Relaxed structures from a DFT study of these cases:
- bulk tetragonal (P4mm) BaTiO3; stress-free
- bulk cubic perovskite SrRuO3; stress-free
- a shorted capacitor of tetragonal (P4mm) BaTiO3 (001) between RuO2-ended SrRuO3(001) electrodes; 25 cation planes thick, ending in BaO, cubic perovskite SrRuO3 strained to fit the film, abrupt single-domain model

They can include metastable forms, forms that only their symmetry keeps from distorting, and reference structures, such as a clean host or a free molecule. Many lattices were held, and may come from another functional. Learned potentials proposed many of the starting structures, and made any amorphous part.

A periodic stack of film and electrode (13 Ba, 48 O, 4 Ru, 3 Sr and 12 Ti atoms), relaxed in r2SCAN+rVV10 with its third lattice vector free:
80
Lattice="3.9652 0 0 0 3.9652 0 0 0 64.0528" pbc="T T T"
Ba 0 0 0.022
O 1.983 0 1.982
O 0 1.983 1.982
Ti 1.983 1.983 2.08
Ba 0 0 4.045
O 1.983 1.983 3.953
O 1.983 0 6.013
O 0 1.983 6.013
Ti 1.983 1.983 6.119
O 1.983 1.983 7.987
Ba 0 0 8.076
O 1.983 0 10.048
O 0 1.983 10.048
Ti 1.983 1.983 10.156
O 1.983 1.983 12.023
Ba 0 0 12.11
O 1.983 0 14.082
O 0 1.983 14.082
Ti 1.983 1.983 14.189
Ba 0 0 16.144
O 1.983 1.983 16.056
O 1.983 0 18.117
O 0 1.983 18.117
Ti 1.983 1.983 18.224
O 1.983 1.983 20.091
Ba 0 0 20.179
O 1.983 0 22.152
O 0 1.983 22.152
Ti 1.983 1.983 22.26
O 1.983 1.983 24.127
Ba 0 0 24.214
O 1.983 0 26.186
O 0 1.983 26.186
Ti 1.983 1.983 26.293
Ba 0 0 28.249
O 1.983 1.983 28.161
O 1.983 0 30.221
O 0 1.983 30.221
Ti 1.983 1.983 30.329
O 1.983 1.983 32.196
Ba 0 0 32.283
O 1.983 0 34.256
O 0 1.983 34.256
Ti 1.983 1.983 34.364
O 1.983 1.983 36.232
Ba 0 0 36.319
O 1.983 0 38.291
O 0 1.983 38.291
Ti 1.983 1.983 38.399
O 1.983 1.983 40.267
Ba 0 0 40.355
O 1.983 0 42.327
O 0 1.983 42.327
Ti 1.983 1.983 42.435
O 1.983 1.983 44.304
Ba 0 0 44.392
O 1.983 0 46.356
O 0 1.983 46.356
Ti 1.983 1.983 46.451
O 1.983 1.983 48.322
Ba 0 0 48.44
O 1.983 0 50.409
O 0 1.983 50.409
Ru 1.983 1.983 50.385
O 1.983 1.983 52.344
Sr 0 0 52.361
O 1.983 0 54.284
O 0 1.983 54.284
Ru 1.983 1.983 54.292
Sr 0 0 56.222
O 1.983 1.983 56.212
O 1.983 0 58.124
O 0 1.983 58.124
Ru 1.983 1.983 58.141
Sr 0 0 60.101
O 1.983 1.983 60.059
O 1.983 0 61.967
O 0 1.983 61.967
Ru 1.983 1.983 62.058
O 1.983 1.983 64.021
